Relaxed structures: Pn-3m SiC2N4(100) on P6222 CrSi2(10-10)

2 cells of SiC2N4(100) on 3 of CrSi2(10-10), with [010] along [0001]; the film is strained by −1.5% and −5.0% in the plane and +6.9% along its normal. The learned potential PET-MAD placed the film on the substrate, for up to three pairs of terminations. DFT then relaxed up to 6 Å on each side of the interface, with the rest of the substrate held and the rest of the film rigid, and the same atoms of each slab alone.

The interface (24 C, 54 Cr, 48 N and 120 Si atoms), relaxed in r2SCAN+rVV10:
246
Lattice="0 6.3101 0 -13.0823 0 0 0 0 57.6" pbc="T T F"
Cr -11.972 0.028 6.828
Cr -7.612 0.028 6.828
Cr -3.251 0.028 6.828
Si -10.937 2.088 7.235
Si -6.576 2.088 7.235
Si -2.215 2.088 7.235
Si -12.19 4.188 7.734
Si -7.829 4.188 7.734
Si -3.469 4.188 7.734
Si -9.769 0.008 7.774
Si -5.408 0.008 7.774
Si -1.047 0.008 7.774
Cr -8.744 2.137 8.59
Cr -4.384 2.137 8.59
Cr -0.023 2.137 8.59
Si -11.957 6.266 9.133
Si -7.596 6.266 9.133
Si -3.236 6.266 9.133
Si -9.841 4.228 9.208
Si -5.481 4.228 9.208
Si -1.12 4.228 9.208
Si -10.911 2.101 9.748
Si -6.55 2.101 9.748
Si -2.189 2.101 9.748
Cr -11.994 4.21 10.481
Cr -7.633 4.21 10.481
Cr -3.273 4.21 10.481
Cr -9.805 6.309 10.463
Cr -5.445 6.309 10.463
Cr -1.084 6.309 10.463
Si -8.727 2.105 11.058
Si -4.366 2.105 11.058
Si -0.005 2.105 11.058
Si -11.998 0.006 11.681
Si -7.638 0.006 11.681
Si -3.277 0.006 11.681
Si -9.803 4.206 11.704
Si -5.443 4.206 11.704
Si -1.082 4.206 11.704
Cr -10.902 2.103 12.332
Cr -6.541 2.103 12.332
Cr -2.18 2.103 12.332
Si -9.809 0 12.96
Si -5.448 0 12.96
Si -1.087 0 12.96
Si -11.995 4.207 12.96
Si -7.635 4.207 12.96
Si -3.274 4.207 12.96
Si -8.722 2.103 13.587
Si -4.361 2.103 13.587
Si 0 2.103 13.587
Cr -11.992 0 14.22
Cr -7.631 0 14.22
Cr -3.271 0 14.22
Cr -9.812 4.207 14.22
Cr -5.451 4.207 14.22
Cr -1.09 4.207 14.22
Si -10.902 2.103 14.853
Si -6.541 2.103 14.853
Si -2.18 2.103 14.853
Si -9.815 0 15.481
Si -5.454 0 15.481
Si -1.093 0 15.481
Si -11.989 4.207 15.481
Si -7.628 4.207 15.481
Si -3.267 4.207 15.481
Cr -8.722 2.103 16.108
Cr -4.361 2.103 16.108
Cr 0 2.103 16.108
Si -11.989 0 16.736
Si -7.628 0 16.736
Si -3.267 0 16.736
Si -9.815 4.207 16.736
Si -5.454 4.207 16.736
Si -1.093 4.207 16.736
Si -10.902 2.103 17.364
Si -6.541 2.103 17.364
Si -2.18 2.103 17.364
Cr -9.812 0 17.997
Cr -5.451 0 17.997
Cr -1.09 0 17.997
Cr -11.992 4.207 17.997
Cr -7.631 4.207 17.997
Cr -3.271 4.207 17.997
Si -8.722 2.103 18.63
Si -4.361 2.103 18.63
Si 0 2.103 18.63
Si -11.995 0 19.258
Si -7.635 0 19.258
Si -3.274 0 19.258
Si -9.809 4.207 19.258
Si -5.448 4.207 19.258
Si -1.087 4.207 19.258
Cr -10.902 2.103 19.885
Cr -6.541 2.103 19.885
Cr -2.18 2.103 19.885
Si -9.809 0 20.513
Si -5.448 0 20.513
Si -1.087 0 20.513
Si -11.995 4.207 20.513
Si -7.635 4.207 20.513
Si -3.274 4.207 20.513
Si -8.722 2.103 21.14
Si -4.361 2.103 21.14
Si 0 2.103 21.14
Cr -11.992 0 21.773
Cr -7.631 0 21.773
Cr -3.271 0 21.773
Cr -9.812 4.207 21.773
Cr -5.451 4.207 21.773
Cr -1.09 4.207 21.773
Si -10.902 2.103 22.407
Si -6.541 2.103 22.407
Si -2.18 2.103 22.407
Si -9.815 0 23.034
Si -5.454 0 23.034
Si -1.093 0 23.034
Si -11.989 4.207 23.034
Si -7.628 4.207 23.034
Si -3.267 4.207 23.034
Cr -13.08 2.111 23.656
Cr -8.72 2.101 23.664
Cr -4.361 2.111 23.657
Si -11.988 0.002 24.279
Si -3.27 0.007 24.289
Si -9.813 4.194 24.286
Si -5.452 4.198 24.293
Si -1.094 4.205 24.289
Si -7.628 6.306 24.306
Si -10.902 2.092 24.93
Si -6.539 2.095 24.943
Si -2.186 2.114 24.927
Cr -1.091 0.004 25.518
Cr -11.982 4.21 25.538
Cr -9.805 6.285 25.549
Cr -5.447 6.308 25.537
Cr -7.634 4.186 25.571
Cr -3.274 4.217 25.556
Si -8.721 2.059 26.229
Si -4.361 2.115 26.231
Si -0.006 2.116 26.218
Si -3.295 0.011 26.797
Si -9.795 4.157 26.817
Si -5.463 4.203 26.811
Si -1.08 4.23 26.825
Si -12.008 6.305 26.769
Si -7.648 6.271 26.829
Cr -6.546 2.047 27.448
Cr -10.947 2.055 27.387
Cr -2.194 2.13 27.378
Si -1.157 0.061 28.006
Si -11.941 4.184 28.081
Si -5.451 6.289 28.07
Si -7.694 4.105 28.2
Si -3.243 4.244 28.237
Si -9.9 6.193 28.161
Si -0.124 2.252 28.719
Si -8.852 2.003 28.792
Si -4.342 2.152 28.823
Cr -5.559 4.236 29.192
Cr -0.92 4.436 29.225
Cr -9.913 4.062 29.255
N -12.964 5.501 30.452
C -12.106 0 30.725
N -6.086 4.969 30.782
Si -9.948 1.869 30.966
N -11.22 0.751 31.138
Si -3.814 1.64 31.078
C -5.619 6.029 31.164
N -10.583 3.523 31.253
N -2.414 0.728 31.479
N -5.186 0.754 31.64
N -3.703 3.071 32.029
N -8.84 1.545 32.227
C -11.323 3.901 32.184
C -1.701 0.3 32.357
C -8.174 0.659 32.723
C -4.573 3.594 32.703
N -12.015 4.252 33.091
N -7.511 6.113 33.243
N -0.952 6.197 33.21
N -5.403 4.121 33.385
Si -13.036 5.201 34.121
Si -6.465 5.165 34.161
N -7.486 4.155 35.028
N -0.945 4.155 35.028
N -11.981 6.188 35.017
N -5.44 6.188 35.017
C -11.375 0.427 35.903
C -4.834 0.427 35.903
C -8.103 3.596 35.896
C -1.562 3.596 35.896
N -10.76 0.984 36.779
N -4.219 0.984 36.779
N -8.732 3.029 36.752
N -2.191 3.029 36.752
Si -9.743 2.015 37.67
Si -3.202 2.015 37.67
N -8.765 1.057 38.647
N -2.223 1.057 38.647
N -10.712 2.983 38.648
N -4.171 2.983 38.648
C -8.109 0.439 39.447
C -1.567 0.439 39.447
C -11.376 3.595 39.447
C -4.835 3.595 39.447
N -12.036 4.208 40.244
N -5.495 4.208 40.244
N -7.454 6.138 40.249
N -0.913 6.138 40.249
Si -13.012 5.174 41.218
Si -6.471 5.174 41.218
N -7.486 4.155 42.128
N -0.945 4.155 42.128
N -11.981 6.188 42.117
N -5.44 6.188 42.117
C -11.375 0.427 43.003
C -4.834 0.427 43.003
C -8.103 3.596 42.997
C -1.562 3.596 42.997
N -10.76 0.984 43.879
N -4.219 0.984 43.879
N -8.732 3.029 43.852
N -2.191 3.029 43.852
Si -9.718 1.986 44.718
Si -3.177 1.986 44.718
N -8.69 1.003 45.648
N -2.149 1.003 45.648
N -10.667 2.952 45.754
N -4.125 2.952 45.754
C -11.656 3.571 45.993
C -5.115 3.571 45.993
N -12.635 4.274 46.202
N -6.094 4.274 46.202
C -8.581 0.028 46.333
C -2.04 0.028 46.333
N -8.498 5.358 47.054
N -1.957 5.358 47.054
Si -7.437 4.077 47.186
Si -0.895 4.077 47.186
N -7.558 2.799 48.129
N -1.017 2.799 48.129
C -8.338 2.484 49.125
C -1.797 2.484 49.125
N -8.968 2.145 50.05
N -2.427 2.145 50.05

The strained slab of Pn-3m SiC2N4(100) alone (24 C, 48 N and 12 Si atoms), relaxed in r2SCAN+rVV10:
84
Lattice="0 6.3101 0 -13.0823 0 0 0 0 33.6" pbc="T T F"
N -5.266 4.424 6.779
N -12.987 5.302 7.017
C -5.196 5.547 7.095
C -11.977 5.836 7.262
N -5.198 0.474 7.507
N -10.822 0.023 7.6
Si -4.006 1.226 8.261
Si -10.444 1.381 8.342
N -2.486 0.608 8.498
N -11.416 2.7 8.568
N -8.954 1.573 9.056
N -4.224 2.615 9.117
C -1.555 0.397 9.236
C -11.603 3.619 9.336
C -8.085 0.853 9.521
C -4.791 3.595 9.537
N -7.204 0.227 10.018
N -0.62 0.229 9.976
N -5.25 4.58 10.042
N -11.77 4.523 10.104
Si -12.795 5.537 10.977
Si -6.255 5.537 10.981
N -11.785 0.262 11.859
N -5.244 0.262 11.859
N -7.29 4.538 11.87
N -0.749 4.538 11.87
C -11.179 0.81 12.745
C -4.638 0.81 12.745
C -7.907 3.98 12.738
C -1.366 3.98 12.738
N -10.564 1.367 13.62
N -4.023 1.367 13.62
N -8.536 3.412 13.594
N -1.995 3.412 13.594
Si -9.547 2.398 14.512
Si -3.006 2.398 14.512
N -8.568 1.44 15.489
N -2.027 1.44 15.489
N -10.516 3.366 15.49
N -3.975 3.366 15.49
C -7.912 0.822 16.289
C -1.371 0.822 16.289
C -11.18 3.978 16.289
C -4.639 3.978 16.289
N -7.258 0.211 17.091
N -0.717 0.211 17.091
N -11.84 4.592 17.086
N -5.299 4.592 17.086
Si -12.816 5.557 18.06
Si -6.274 5.557 18.06
N -11.785 0.262 18.959
N -5.244 0.262 18.959
N -7.29 4.538 18.97
N -0.749 4.538 18.97
C -11.179 0.81 19.845
C -4.638 0.81 19.845
C -7.907 3.98 19.838
C -1.366 3.98 19.838
N -10.564 1.367 20.721
N -4.023 1.367 20.721
N -8.536 3.412 20.694
N -1.995 3.412 20.694
Si -9.522 2.369 21.56
Si -2.981 2.369 21.56
N -8.494 1.387 22.49
N -1.953 1.387 22.49
N -10.471 3.335 22.596
N -3.929 3.335 22.596
C -11.46 3.954 22.835
C -4.919 3.954 22.835
N -12.439 4.658 23.044
N -5.898 4.658 23.044
C -8.385 0.412 23.175
C -1.844 0.412 23.175
N -8.302 5.741 23.896
N -1.761 5.741 23.896
Si -7.241 4.461 24.027
Si -0.699 4.461 24.027
N -7.362 3.182 24.971
N -0.821 3.182 24.971
C -8.142 2.868 25.966
C -1.601 2.868 25.966
N -8.772 2.528 26.892
N -2.231 2.528 26.892
